Relaxed structures from a DFT study of the intrinsic stacking fault on (111) in a random diamond-cubic Ge0.917Sn0.083 alloy

They can include metastable forms and reference structures, such as a clean host or a free molecule. Learned potentials proposed many of the starting structures, and made any amorphous part.

The alloy (Ge132Sn12), relaxed in r2SCAN:
144
Lattice="12.2041 -7.046 0 0 14.0921 0 2.034 1.1743 19.9654" pbc="T T T"
Ge 2.024 8.185 0.277
Ge 8.191 -2.358 0.358
Ge 12.21 -2.333 0.427
Ge 10.194 1.171 0.425
Ge 1.912 1.26 0.436
Ge 6.207 1.3 0.434
Ge 4.05 4.699 0.371
Ge 8.146 4.71 0.413
Ge 12.184 4.697 0.435
Ge 6.136 8.189 0.377
Ge 10.159 8.195 0.421
Sn 4.058 11.627 0.431
Ge 8.237 -2.406 2.821
Ge 4.061 4.684 2.838
Ge 12.217 -2.388 2.917
Ge 2.022 1.182 2.903
Ge 10.128 1.176 2.905
Ge 6.107 1.317 2.881
Ge 8.138 4.72 2.868
Ge 12.166 4.722 2.92
Sn 2.018 8.22 2.887
Ge 10.189 8.184 2.887
Ge 6.144 8.251 2.86
Ge 3.981 11.711 3.007
Ge 6.091 5.878 3.58
Ge 12.19 -4.739 3.727
Ge 10.186 -1.18 3.695
Ge 4.053 2.375 3.713
Ge 8.124 2.404 3.731
Ge 2.054 5.758 3.739
Ge 10.141 5.88 3.726
Ge 8.197 9.379 3.69
Sn 6.137 -1.143 3.758
Ge 12.092 2.406 3.783
Ge 4.154 9.416 3.786
Ge 1.987 12.927 3.755
Ge 12.191 -4.824 6.211
Ge 10.051 -1.13 6.173
Ge 4.042 2.32 6.223
Ge 8.123 2.353 6.225
Ge 2.113 5.889 6.204
Sn 6.121 5.859 6.202
Ge 10.181 5.858 6.223
Ge 8.176 9.445 6.192
Ge 4.09 9.456 6.243
Ge 2.043 12.912 6.237
Ge 12.193 2.356 6.278
Ge 6.087 -1.155 6.384
Ge 10.122 1.172 7.017
Ge 12.218 4.737 7.04
Ge 2.092 8.224 7.024
Ge 6.131 8.346 6.978
Sn 12.172 -2.352 7.084
Ge 8.12 -2.337 7.102
Ge 2.037 1.133 7.062
Ge 6.092 1.204 7.107
Ge 4.009 4.623 7.117
Ge 8.244 4.639 7.119
Ge 10.147 8.19 7.078
Ge 4.047 11.765 7.111
Ge 10.035 1.105 9.486
Ge 12.197 4.852 9.51
Ge 2.118 8.147 9.512
Ge 8.148 -2.35 9.597
Ge 2.054 1.184 9.559
Ge 6.073 1.179 9.6
Ge 4.059 4.624 9.601
Ge 8.17 4.65 9.607
Sn 6.13 8.225 9.577
Ge 10.198 8.24 9.592
Ge 4.029 11.766 9.606
Ge 12.208 -2.344 9.711
Sn 12.17 2.363 10.263
Ge 12.248 -4.715 10.399
Ge 6.097 -1.18 10.407
Ge 10.144 -1.167 10.4
Ge 4.054 2.316 10.434
Ge 8.102 2.314 10.417
Ge 6.103 5.746 10.42
Ge 2.079 5.843 10.431
Ge 10.158 5.904 10.427
Ge 3.996 9.441 10.448
Ge 2.022 12.964 10.417
Ge 8.237 9.445 10.46
Ge 12.321 -4.771 12.848
Ge 10.127 -1.091 12.841
Ge 6.107 -1.175 12.893
Ge 4.082 2.336 12.907
Ge 8.078 2.358 12.893
Ge 2.076 5.832 12.897
Ge 6.085 5.846 12.888
Ge 10.156 5.902 12.912
Ge 8.065 9.35 12.903
Ge 4.075 9.392 12.91
Ge 2.055 12.927 12.901
Sn 12.197 2.38 13.003
Sn 10.202 -3.54 13.75
Ge 12.211 -0.124 13.661
Ge 4.072 0.002 13.705
Ge 8.122 0.027 13.728
Ge 2.073 3.491 13.727
Ge 6.072 3.536 13.712
Ge 4.074 7.044 13.736
Ge 8.102 7.029 13.71
Ge 12.225 7.031 13.726
Ge 6.091 10.571 13.721
Ge 10.017 3.582 13.773
Ge 2.156 10.624 13.773
Ge 4.052 -0.005 16.174
Ge 8.098 -0.015 16.203
Ge 2.054 3.501 16.216
Ge 6.07 3.547 16.176
Ge 10.005 3.518 16.221
Ge 4.121 7.032 16.221
Ge 8.14 7.047 16.193
Ge 12.209 7.162 16.189
Ge 2.178 10.548 16.205
Ge 6.133 10.565 16.212
Sn 12.184 -0.038 16.253
Ge 10.182 -3.541 16.353
Ge 6.073 1.198 16.895
Ge 8.149 -2.35 17.045
Ge 2.06 1.182 17.047
Ge 4.055 4.694 17.04
Sn 12.205 4.691 17.041
Ge 6.139 8.22 17.024
Ge 4.12 11.766 17.023
Ge 10.036 1.219 17.09
Ge 8.062 4.732 17.059
Ge 2.146 8.24 17.061
Ge 10.153 8.209 17.07
Ge 12.242 -2.483 17.156
Ge 8.252 -2.422 19.499
Ge 2.006 1.168 19.539
Sn 6.102 1.301 19.494
Ge 4.036 4.736 19.525
Ge 8.151 4.768 19.531
Ge 2.031 8.205 19.53
Ge 6.124 8.218 19.498
Ge 10.191 8.191 19.547
Ge 3.952 11.679 19.467
Ge 12.259 -2.385 19.596
Ge 10.186 1.201 19.564
Ge 12.194 4.695 19.65

The alloy (Ge132Sn12), relaxed in r2SCAN:
144
Lattice="12.2041 -7.046 0 0 14.0921 0 -2.034 1.1743 19.9625" pbc="T T T"
Ge 2.027 8.181 0.286
Ge 8.196 -2.362 0.39
Ge 10.188 1.168 0.418
Ge 1.905 1.258 0.443
Ge 6.209 1.309 0.442
Ge 0.006 4.709 0.396
Ge 4.047 4.703 0.375
Ge 8.141 4.71 0.435
Ge 6.133 8.186 0.362
Ge 10.162 8.196 0.428
Sn 4.045 11.619 0.436
Ge -0.02 11.748 0.414
Ge 4.058 4.689 2.842
Ge 6.143 8.244 2.835
Ge 8.255 -2.416 2.868
Ge 2.012 1.18 2.913
Ge 10.13 1.172 2.893
Ge 6.112 1.329 2.889
Ge 0.023 4.653 2.871
Ge 8.139 4.719 2.899
Sn 2.034 8.21 2.903
Ge 10.198 8.185 2.897
Ge -0.031 11.776 2.889
Ge 3.967 11.697 3.012
Ge 6.081 5.891 3.594
Ge 10.238 -1.18 3.693
Sn 6.123 -1.142 3.721
Ge -0.015 2.332 3.738
Ge 4.042 2.381 3.707
Ge 2.036 5.738 3.746
Ge 10.164 5.878 3.722
Ge 8.184 9.341 3.698
Ge -0.112 9.465 3.729
Ge 8.14 2.394 3.761
Ge 4.18 9.405 3.801
Ge 1.975 12.924 3.772
Ge 10.286 -1.13 6.173
Ge -0.018 2.348 6.235
Ge 4.004 2.345 6.211
Ge 2.021 5.824 6.224
Sn 6.07 5.864 6.218
Ge 10.225 5.853 6.215
Ge 8.151 9.306 6.196
Ge 0.002 9.435 6.201
Ge 5.994 -1.108 6.327
Ge 8.165 2.324 6.269
Ge 4.099 9.427 6.265
Ge 1.992 12.927 6.265
Ge 2.039 8.21 6.907
Ge 10.24 1.166 7.038
Sn 8.164 -2.329 7.104
Ge 2.002 1.166 7.073
Ge 6.042 1.227 7.051
Ge 3.961 4.626 7.129
Ge 0.012 4.687 7.073
Ge 8.242 4.678 7.057
Ge 10.183 8.184 7.06
Ge 6.108 8.309 7.147
Ge 0.01 11.74 7.093
Ge 4.003 11.764 7.103
Ge 5.965 1.137 9.511
Ge 10.256 1.101 9.522
Ge 8.15 4.843 9.517
Sn 2.047 8.203 9.53
Ge 10.189 -5.863 9.558
Ge 4.051 -2.338 9.596
Ge 2.003 1.163 9.577
Ge 0.002 4.638 9.574
Ge 4.058 4.652 9.614
Ge 6.142 8.268 9.633
Ge -0.029 11.766 9.593
Ge 8.157 -2.342 9.725
Sn 8.111 2.365 10.289
Ge 8.195 -4.706 10.427
Ge 6.07 -1.161 10.379
Ge 10.227 -1.201 10.437
Ge -0.009 2.322 10.408
Ge 4.016 2.318 10.423
Ge 2.02 5.755 10.448
Ge 6.085 5.901 10.397
Ge 10.17 5.919 10.418
Ge -0.064 9.442 10.437
Ge 4.144 9.447 10.442
Ge 2.019 12.916 10.422
Ge 6.058 -1.093 12.826
Ge 8.262 -4.768 12.867
Ge 2.036 -1.171 12.902
Ge 10.22 -1.213 12.9
Ge 0.019 2.342 12.892
Ge 4.003 2.358 12.896
Ge 2.012 5.85 12.907
Ge 6.086 5.896 12.892
Ge 10.199 5.883 12.901
Ge 3.985 9.349 12.888
Ge 0.014 9.393 12.904
Sn 8.132 2.377 13.022
Ge 10.22 -3.551 13.731
Ge 8.145 -0.131 13.659
Ge 0.008 0.01 13.708
Ge 4.057 0.027 13.728
Ge 2.004 3.537 13.717
Ge 0.007 7.05 13.744
Ge 4.039 7.031 13.704
Ge 8.158 7.026 13.718
Sn 6.127 10.55 13.738
Ge 2.025 10.574 13.724
Ge 5.947 3.581 13.772
Ge 10.3 3.58 13.771
Ge 10.195 -3.542 16.216
Ge 4.03 -0.016 16.204
Ge 2.004 3.545 16.18
Ge 5.935 3.517 16.222
Ge 10.316 3.503 16.201
Ge 0.053 7.034 16.225
Ge 4.077 7.048 16.189
Ge 8.141 7.158 16.182
Ge 2.068 10.567 16.214
Ge -0.014 14.092 16.177
Sn 8.117 -0.04 16.254
Ge 6.11 10.548 16.345
Ge 2.005 1.197 16.906
Ge 10.192 -5.861 17.039
Ge -0.009 4.694 17.04
Sn 8.133 4.69 17.041
Ge 2.072 8.22 17.018
Ge 0.052 11.766 17.018
Ge 8.167 -2.487 17.149
Ge 4.083 -2.348 17.053
Ge 5.965 1.215 17.093
Ge 10.281 1.197 17.059
Ge 3.992 4.735 17.06
Ge 6.087 8.206 17.07
Ge 10.166 1.162 19.525
Sn 2.033 1.299 19.509
Ge -0.028 4.732 19.52
Ge 4.08 4.773 19.532
Ge 2.052 8.217 19.488
Ge 6.125 8.188 19.55
Ge 10.137 8.218 19.528
Ge -0.122 11.672 19.458
Ge 4.183 11.675 19.51
Ge 8.184 -2.389 19.588
Ge 6.112 1.195 19.569
Ge 8.117 4.695 19.651

The alloy (Ge132Sn12), relaxed in r2SCAN:
144
Lattice="12.2041 -7.046 0 0 14.0921 0 0 -2.3487 19.963" pbc="T T T"
Ge 2.03 8.186 0.27
Ge 8.197 -2.356 0.376
Ge 10.192 1.162 0.432
Ge 1.91 1.253 0.428
Ge 6.211 1.299 0.42
Ge 0 4.715 0.405
Ge 4.047 4.701 0.391
Ge 8.141 4.703 0.415
Ge 12.187 4.693 0.42
Ge 6.126 8.188 0.363
Ge 10.158 -5.899 0.451
Sn 4.053 11.613 0.453
Ge 8.245 -2.4 2.846
Ge 6.127 8.252 2.838
Ge 10.187 -5.906 2.932
Ge 2.022 1.174 2.89
Ge 10.13 1.164 2.916
Ge 6.114 1.319 2.86
Ge 0.006 4.669 2.883
Ge 4.059 4.692 2.866
Ge 8.137 4.714 2.868
Ge 12.175 4.718 2.897
Sn 2.03 8.225 2.877
Ge 3.973 -2.4 3.034
Ge 6.102 5.896 3.584
Ge 8.157 -4.717 3.685
Ge 10.208 -1.187 3.746
Sn 6.127 -1.136 3.74
Ge 0.008 2.338 3.712
Ge 4.057 2.359 3.69
Ge 8.127 2.397 3.736
Ge 2.024 5.768 3.732
Ge 10.154 5.853 3.719
Ge 1.977 -1.168 3.764
Ge 12.101 2.405 3.752
Ge 4.157 9.397 3.832
Ge 8.03 -4.609 6.172
Ge 4.067 2.298 6.19
Ge 8.138 2.317 6.232
Ge 0.099 2.395 6.188
Ge 10.204 5.74 6.206
Ge 2.003 5.873 6.201
Sn 6.115 5.883 6.206
Ge 0.006 9.388 6.232
Ge 2.017 -1.167 6.253
Ge 10.17 -1.182 6.257
Ge 4.048 9.424 6.305
Ge 6.075 -1.128 6.357
Ge 8.1 -2.317 7.049
Ge 10.179 1.189 7.029
Ge 3.961 4.62 6.962
Ge 0.023 4.699 7.044
Sn 10.157 -5.87 7.072
Ge 4.039 -2.323 7.106
Ge 2.057 1.164 7.065
Ge 6.101 1.209 7.11
Ge 8.227 4.609 7.121
Ge 2.028 8.207 7.065
Ge 6.076 8.338 7.136
Ge 0.036 11.708 7.077
Ge 8.019 -2.415 9.509
Ge 10.162 1.323 9.501
Ge 0.083 4.628 9.525
Ge 4.032 -2.358 9.597
Ge 2.046 1.12 9.57
Ge 6.113 1.161 9.606
Sn 4.071 4.673 9.565
Ge 8.191 4.711 9.615
Ge 2.003 8.238 9.576
Ge 6.111 8.252 9.615
Ge 0.023 11.755 9.568
Ge 10.18 -5.865 9.703
Sn 10.145 -1.154 10.286
Ge 8.121 -4.687 10.415
Ge 2.025 -1.193 10.419
Ge 6.065 -1.197 10.393
Ge 0.054 2.318 10.421
Ge 8.126 2.375 10.432
Ge 12.198 2.39 10.402
Ge 1.964 5.924 10.445
Ge 6.194 5.921 10.409
Ge 10.226 5.862 10.415
Ge 4.053 9.389 10.421
Ge 4.062 2.226 10.463
Ge 8.101 -4.613 12.851
Ge 2.051 -1.175 12.898
Ge 6.043 -1.157 12.877
Ge 0.048 2.308 12.89
Ge 4.049 2.323 12.918
Ge 8.124 2.375 12.914
Ge 6.026 5.826 12.865
Ge 10.293 5.805 12.86
Ge 2.044 5.875 12.909
Ge 0.025 9.405 12.89
Ge 4.068 9.397 12.901
Sn 10.166 -1.138 13.02
Ge 10.188 -3.645 13.663
Ge 6.09 -3.488 13.718
Ge 0.046 -0.025 13.733
Ge 4.041 0.011 13.721
Ge 2.037 3.527 13.739
Ge 6.074 3.515 13.705
Ge 10.195 3.509 13.721
Ge 4.064 7.048 13.717
Sn 8.159 7.026 13.742
Ge 2.036 10.582 13.7
Ge 7.98 0.06 13.778
Ge 0.128 7.109 13.775
Ge 6.065 -3.535 16.195
Ge 0.023 -0.019 16.221
Ge 4.037 0.019 16.183
Ge 7.968 -0.005 16.225
Ge 2.084 3.511 16.221
Ge 6.11 3.529 16.19
Ge 10.175 3.638 16.186
Ge 0.147 7.03 16.205
Ge 4.105 7.041 16.209
Ge 2.015 10.57 16.171
Sn 10.157 -3.564 16.256
Ge 8.142 7.025 16.348
Ge 4.039 -2.333 16.901
Ge 2.024 1.172 17.044
Sn 10.169 1.165 17.043
Ge 4.105 4.693 17.016
Ge 2.091 8.245 17.013
Ge 6.116 8.223 17.047
Ge 0.021 11.752 17.047
Ge 8.004 -2.309 17.085
Ge 6.024 1.212 17.058
Ge 0.112 4.721 17.061
Ge 8.121 4.684 17.076
Ge 10.201 -6.013 17.154
Ge 12.201 -2.361 19.526
Sn 4.068 -2.238 19.5
Ge 2.004 1.211 19.529
Ge 6.11 1.246 19.528
Ge 4.086 4.687 19.487
Ge 12.167 4.689 19.539
Ge 1.921 8.153 19.454
Ge 6.218 8.152 19.504
Ge 10.219 -5.917 19.595
Ge 8.154 -2.329 19.558
Ge 8.157 4.666 19.557
Ge 10.156 1.163 19.654

The alloy (Ge132Sn12), relaxed in r2SCAN:
144
Lattice="12.2041 -7.046 0 0 14.0921 0 -2.034 1.1743 19.9639" pbc="T T T"
Ge 2.025 8.18 0.286
Ge 8.195 -2.362 0.385
Ge 10.19 1.177 0.421
Ge 1.916 1.254 0.426
Ge 0 4.71 0.408
Ge 4.042 4.702 0.392
Ge 8.151 4.707 0.427
Ge 6.126 8.19 0.359
Ge 10.157 8.199 0.441
Sn 4.05 11.624 0.447
Ge -0.022 11.746 0.438
Ge 6.211 1.304 0.453
Ge 6.126 8.249 2.832
Ge 8.243 -2.412 2.857
Ge 2.024 1.176 2.888
Ge 10.128 1.183 2.895
Ge 6.114 1.322 2.901
Ge 0.006 4.658 2.888
Ge 4.048 4.689 2.865
Ge 8.146 4.716 2.887
Sn 2.025 8.213 2.898
Ge 10.185 8.195 2.916
Ge -0.037 11.773 2.919
Ge 3.968 11.706 3.024
Ge 6.095 5.889 3.568
Ge 10.21 -1.163 3.688
Sn 6.129 -1.148 3.745
Ge 0.008 2.32 3.716
Ge 4.046 2.369 3.71
Ge 10.153 5.889 3.733
Ge 8.157 9.356 3.701
Ge 8.137 2.399 3.767
Ge 2.017 5.751 3.752
Ge 4.156 9.411 3.803
Ge -0.106 9.453 3.756
Ge 1.977 12.932 3.767
Ge 10.176 -1.065 6.145
Ge 2.035 -1.174 6.237
Ge 0.106 2.287 6.178
Ge 4.055 2.31 6.195
Ge 1.97 5.838 6.209
Sn 6.09 5.867 6.165
Ge 10.208 5.894 6.209
Ge -0.007 9.428 6.218
Ge 4.045 9.423 6.247
Ge 8.052 9.362 6.181
Ge 6.107 -1.187 6.348
Ge 8.148 2.348 6.257
Sn 10.19 -3.51 7.043
Ge 8.156 -0.007 7.041
Ge 6.065 3.42 7.042
Ge 10.192 3.56 7.038
Ge -0.019 7.083 7.028
Ge 3.938 7.09 6.968
Ge 2.02 10.592 7.035
Ge 0.034 -0.013 7.065
Ge 4.049 -0.008 7.064
Ge 2.058 3.505 7.065
Ge 8.219 7.073 7.081
Ge 6.076 10.539 7.11
Ge 8.171 -0.136 9.504
Ge 5.992 3.54 9.507
Ge 10.302 3.598 9.507
Ge -0.041 7.042 9.538
Ge 2.04 10.612 9.539
Ge 6.116 -3.531 9.602
Ge 0.018 0.019 9.568
Ge 4.049 0.017 9.553
Ge 1.98 3.491 9.567
Ge 8.196 7.037 9.572
Sn 4.034 7.056 9.576
Ge 10.189 -3.55 9.665
Ge 6.095 -1.169 10.327
Sn 8.159 2.342 10.284
Ge 2.029 -1.155 10.397
Ge 10.183 -1.211 10.414
Ge 0 2.321 10.435
Ge 4.016 2.359 10.401
Ge 1.906 5.806 10.427
Ge 6.193 5.831 10.412
Ge 10.229 5.892 10.404
Ge 0.05 9.394 10.376
Ge 8.154 9.375 10.41
Ge 4.047 9.515 10.431
Ge 6.076 -1.101 12.802
Ge 2.042 -1.173 12.901
Ge 10.196 -1.213 12.9
Ge 0.027 2.336 12.924
Ge 4.004 2.373 12.896
Ge 1.981 5.856 12.907
Ge 6.095 5.886 12.913
Ge 10.214 5.878 12.905
Ge 8.244 9.326 12.869
Ge 0.036 9.388 12.881
Ge 3.963 9.362 12.894
Sn 8.133 2.381 13.029
Ge 10.212 -3.554 13.735
Ge 8.135 -0.127 13.675
Ge 0.014 0.005 13.727
Ge 4.07 0.029 13.706
Ge 2.005 3.546 13.731
Ge 4.027 7.031 13.693
Ge 8.165 7.025 13.723
Ge -0.014 7.054 13.75
Ge 2.018 10.579 13.75
Sn 6.114 10.552 13.746
Ge 5.948 3.579 13.793
Ge 10.315 3.571 13.76
Ge 10.193 -3.545 16.222
Ge 4.04 -0.015 16.189
Ge 5.938 3.515 16.24
Ge 10.329 3.497 16.196
Ge 2.008 3.551 16.191
Ge 0.044 7.035 16.229
Ge 4.075 7.046 16.185
Ge 8.147 7.161 16.186
Ge 2.063 10.569 16.234
Ge -0.01 14.089 16.194
Sn 8.114 -0.041 16.267
Ge 6.104 10.548 16.352
Ge 2.018 1.196 16.898
Ge -0.011 4.695 17.045
Sn 8.148 4.688 17.033
Ge 2.07 8.215 17.019
Ge 0.052 11.765 17.038
Ge 10.196 -5.864 17.053
Ge 4.082 -2.344 17.054
Ge 5.966 1.213 17.103
Ge 10.279 1.196 17.069
Ge 3.996 4.737 17.073
Ge 6.088 8.204 17.071
Ge 8.167 -2.492 17.154
Ge 4.182 -2.414 19.508
Ge 10.164 1.161 19.534
Sn 2.046 1.295 19.499
Ge -0.03 4.735 19.527
Ge 4.081 4.772 19.548
Ge 2.05 8.211 19.491
Ge 10.137 8.215 19.544
Ge -0.121 11.674 19.478
Ge 8.184 -2.391 19.592
Ge 6.115 1.195 19.577
Ge 8.128 4.696 19.643
Ge 6.124 8.189 19.554

The alloy (Ge132Sn12), relaxed in r2SCAN:
144
Lattice="12.2041 -7.046 0 0 14.0921 0 0 -2.3487 19.9627" pbc="T T T"
Ge 2.023 8.183 0.29
Ge 8.197 -2.363 0.388
Ge 12.2 -2.335 0.416
Ge 10.195 1.175 0.424
Ge 1.92 1.252 0.431
Ge 6.21 1.302 0.445
Ge 4.045 4.699 0.39
Ge 8.148 4.71 0.425
Ge 12.185 4.701 0.434
Ge 6.124 8.183 0.361
Sn 4.054 11.624 0.436
Ge 10.158 -5.896 0.452
Ge 6.122 8.238 2.835
Ge 10.187 -5.904 2.928
Ge 8.246 -2.413 2.862
Ge 2.035 1.174 2.892
Ge 10.134 1.18 2.899
Ge 6.115 1.319 2.891
Ge 0 4.661 2.899
Ge 4.056 4.682 2.862
Ge 8.146 4.722 2.88
Ge 12.17 4.73 2.915
Sn 2.019 8.216 2.903
Ge 3.972 -2.389 3.013
Ge 6.096 5.88 3.586
Ge 8.151 -4.742 3.694
Ge 10.203 -1.16 3.726
Sn 6.129 -1.147 3.736
Ge 0.016 2.317 3.709
Ge 4.058 2.369 3.723
Ge 8.138 2.405 3.734
Ge 2.025 5.748 3.737
Ge 10.153 5.879 3.746
Ge 1.985 -1.164 3.764
Ge 12.093 2.42 3.762
Ge 4.154 9.412 3.799
Ge 8.039 -4.735 6.167
Ge 2.043 -1.178 6.233
Ge 10.164 -1.051 6.202
Ge 0.12 2.283 6.164
Ge 4.075 2.312 6.216
Ge 8.143 2.362 6.208
Ge 12.189 2.402 6.224
Ge 1.988 5.837 6.187
Sn 6.091 5.853 6.192
Ge 10.2 5.876 6.231
Ge 4.042 9.431 6.243
Ge 6.101 -1.173 6.336
Sn 10.189 -3.537 7.014
Ge 0.039 -0.021 7.042
Ge 8.114 0.052 7.041
Ge 0.019 7.101 6.991
Ge 3.943 7.099 6.966
Ge 2.02 10.595 7.049
Ge 6.073 -3.535 7.09
Ge 4.048 -0.009 7.078
Ge 6.098 3.402 7.086
Ge 2.069 3.507 7.057
Ge 10.157 3.531 7.075
Ge 8.215 7.076 7.093
Ge 0.023 -0.025 9.533
Ge 8.023 0.083 9.507
Ge 0.089 7.108 9.476
Ge 10.174 -3.676 9.62
Ge 6.116 -3.492 9.574
Ge 4.029 0.015 9.572
Ge 2.009 3.485 9.557
Ge 6.109 3.475 9.572
Ge 10.173 3.509 9.568
Ge 8.182 7.019 9.587
Sn 4.069 7.057 9.572
Ge 2.036 10.62 9.56
Sn 10.152 -1.162 10.295
Ge 8.103 -4.732 10.398
Ge 2.025 -1.156 10.4
Ge 6.068 -1.139 10.375
Ge 0.024 2.272 10.407
Ge 4.056 2.355 10.405
Ge 8.135 2.358 10.42
Ge 1.955 5.8 10.426
Ge 6.198 5.789 10.392
Ge 10.227 5.855 10.362
Ge 0.032 9.411 10.384
Ge 4.071 9.526 10.447
Ge 10.294 5.809 12.835
Ge 8.097 -4.637 12.854
Ge 2.051 -1.175 12.899
Ge 6.043 -1.144 12.879
Ge 0.036 2.284 12.895
Ge 4.045 2.349 12.896
Ge 8.116 2.374 12.922
Ge 2.036 5.848 12.908
Ge 6.023 5.797 12.867
Ge 0.038 9.396 12.893
Ge 4.074 9.421 12.931
Sn 10.165 -1.136 13.038
Ge 10.18 -3.654 13.665
Ge 6.102 -3.48 13.73
Ge 0.041 -0.04 13.744
Ge 4.038 0.029 13.705
Ge 6.067 3.504 13.734
Ge 10.198 3.509 13.706
Ge 4.06 7.043 13.703
Sn 8.154 7.005 13.745
Ge 2.035 10.586 13.722
Ge 7.979 0.061 13.794
Ge 2.026 3.512 13.75
Ge 0.135 7.101 13.782
Ge 6.074 -3.529 16.203
Ge 0.02 -0.024 16.229
Ge 4.037 0.034 16.174
Ge 7.968 -0.004 16.24
Ge 2.079 3.505 16.229
Ge 6.107 3.524 16.212
Ge 10.179 3.643 16.176
Ge 0.153 7.027 16.211
Ge 4.103 7.042 16.203
Ge 2.014 10.574 16.189
Sn 10.153 -3.562 16.259
Ge 8.14 7.018 16.35
Ge 4.044 -2.319 16.89
Ge 2.02 1.171 17.049
Sn 10.174 1.174 17.037
Ge 4.098 4.697 17.021
Ge 2.092 8.246 17.023
Ge 6.116 8.224 17.045
Ge 8.005 -2.305 17.105
Ge 6.024 1.212 17.074
Ge 0.111 4.72 17.067
Ge 8.124 4.682 17.079
Ge 0.019 11.754 17.059
Ge 10.198 -6.011 17.154
Ge 12.2 -2.361 19.532
Sn 4.077 -2.224 19.489
Ge 2.002 1.212 19.533
Ge 6.114 1.247 19.545
Ge 4.079 4.691 19.492
Ge 12.169 4.695 19.549
Ge 1.917 8.153 19.467
Ge 6.218 8.151 19.504
Ge 10.217 -5.915 19.595
Ge 8.153 -2.326 19.578
Ge 10.16 1.177 19.647
Ge 8.16 4.668 19.558

The alloy (Ge132Sn12), relaxed in r2SCAN:
144
Lattice="12.2041 -7.046 0 0 14.0921 0 2.034 1.1743 19.9639" pbc="T T T"
Ge 2.022 8.185 0.296
Ge 8.195 -2.362 0.382
Ge 12.202 -2.335 0.411
Ge 10.197 1.175 0.421
Ge 1.918 1.262 0.428
Ge 6.208 1.299 0.442
Ge 4.047 4.699 0.388
Ge 8.148 4.709 0.426
Ge 12.185 4.699 0.446
Ge 6.128 8.182 0.358
Ge 10.16 8.201 0.444
Sn 4.055 11.626 0.444
Ge 6.134 8.239 2.831
Ge 8.241 -2.412 2.851
Ge 12.206 -2.386 2.895
Ge 2.03 1.188 2.891
Ge 10.136 1.182 2.899
Ge 6.112 1.317 2.885
Ge 4.059 4.684 2.86
Ge 8.146 4.718 2.883
Ge 12.173 4.727 2.929
Sn 2.019 8.22 2.91
Ge 10.191 8.197 2.917
Ge 3.979 11.71 3.023
Ge 6.097 5.88 3.586
Ge 12.212 -4.723 3.726
Ge 10.197 -1.165 3.699
Ge 4.06 2.369 3.719
Ge 8.132 2.394 3.735
Ge 2.026 5.748 3.734
Ge 10.153 5.889 3.73
Ge 8.16 9.357 3.695
Sn 6.137 -1.143 3.752
Ge 12.092 2.413 3.792
Ge 4.167 9.409 3.786
Ge 1.986 12.943 3.757
Ge 12.307 -4.76 6.191
Ge 10.151 -1.07 6.16
Ge 4.08 2.307 6.211
Ge 8.131 2.346 6.21
Ge 1.985 5.828 6.184
Sn 6.088 5.852 6.192
Ge 10.195 5.893 6.204
Ge 4.062 9.423 6.224
Ge 8.053 9.367 6.173
Ge 2.046 12.933 6.221
Ge 12.182 2.388 6.268
Ge 6.117 -1.171 6.358
Ge 12.19 -0.001 6.989
Ge 2.077 3.497 7.049
Ge 10.121 3.561 7.038
Ge 3.937 7.096 6.965
Ge 2.051 10.608 6.997
Sn 10.182 -3.515 7.069
Ge 4.059 -0.008 7.086
Ge 8.147 0.035 7.074
Ge 6.093 3.403 7.089
Ge 12.235 7.018 7.053
Ge 8.214 7.084 7.08
Ge 6.084 10.554 7.096
Ge 12.168 -0.151 9.472
Ge 2.031 3.456 9.542
Ge 10.037 3.601 9.508
Ge 2.149 10.677 9.479
Ge 4.076 0.024 9.584
Ge 8.149 0.015 9.56
Ge 6.097 3.472 9.577
Ge 12.205 7.03 9.552
Sn 4.044 7.05 9.573
Ge 8.176 7.063 9.571
Ge 6.148 10.599 9.582
Ge 10.154 -3.56 9.7
Sn 12.208 2.352 10.249
Ge 12.223 -4.738 10.383
Ge 10.135 -1.193 10.377
Ge 6.122 -1.148 10.39
Ge 4.065 2.349 10.419
Ge 8.115 2.339 10.407
Ge 1.935 5.751 10.413
Ge 6.21 5.81 10.396
Ge 10.175 5.895 10.41
Ge 8.108 9.373 10.439
Ge 4.11 9.529 10.432
Ge 2.048 12.96 10.393
Ge 10.143 -1.094 12.839
Ge 12.327 -4.771 12.85
Ge 6.118 -1.169 12.898
Ge 4.086 2.347 12.913
Ge 8.08 2.372 12.898
Ge 2.032 5.802 12.895
Ge 6.103 5.858 12.885
Ge 10.152 5.902 12.917
Ge 8.027 9.329 12.907
Ge 4.096 9.418 12.911
Ge 2.067 12.923 12.897
Sn 12.203 2.378 13.003
Sn 10.185 -3.553 13.729
Ge 12.207 -0.12 13.688
Ge 4.079 0.007 13.709
Ge 8.135 0.034 13.723
Ge 6.075 3.548 13.715
Ge 4.06 7.042 13.693
Ge 8.104 7.027 13.745
Ge 12.231 7.027 13.72
Ge 2.072 3.481 13.752
Ge 10.024 3.584 13.784
Ge 2.162 10.625 13.773
Ge 6.095 10.583 13.757
Ge 4.053 -0.003 16.18
Ge 8.103 -0.013 16.2
Ge 2.054 3.496 16.233
Ge 10.008 3.518 16.233
Ge 6.071 3.553 16.18
Ge 4.112 7.029 16.191
Ge 8.143 7.045 16.219
Ge 12.212 7.161 16.185
Ge 2.181 10.547 16.206
Ge 6.134 10.571 16.239
Ge 10.171 -3.549 16.341
Sn 12.182 -0.035 16.275
Ge 6.075 1.198 16.892
Ge 4.053 4.699 17.038
Sn 12.207 4.692 17.044
Ge 6.127 8.214 17.019
Ge 4.116 11.767 17.034
Ge 8.151 -2.346 17.056
Ge 2.056 1.178 17.058
Ge 10.031 1.218 17.104
Ge 8.061 4.729 17.073
Ge 2.149 8.239 17.061
Ge 10.158 8.206 17.079
Ge 12.228 -2.491 17.151
Ge 8.252 -2.419 19.51
Sn 6.106 1.296 19.491
Ge 4.036 4.74 19.523
Ge 8.149 4.766 19.544
Ge 2.033 8.207 19.529
Ge 6.11 8.211 19.494
Ge 3.947 11.677 19.477
Ge 12.249 -2.39 19.59
Ge 2.002 1.167 19.551
Ge 10.184 1.197 19.577
Ge 10.196 8.19 19.557
Ge 12.194 4.698 19.652
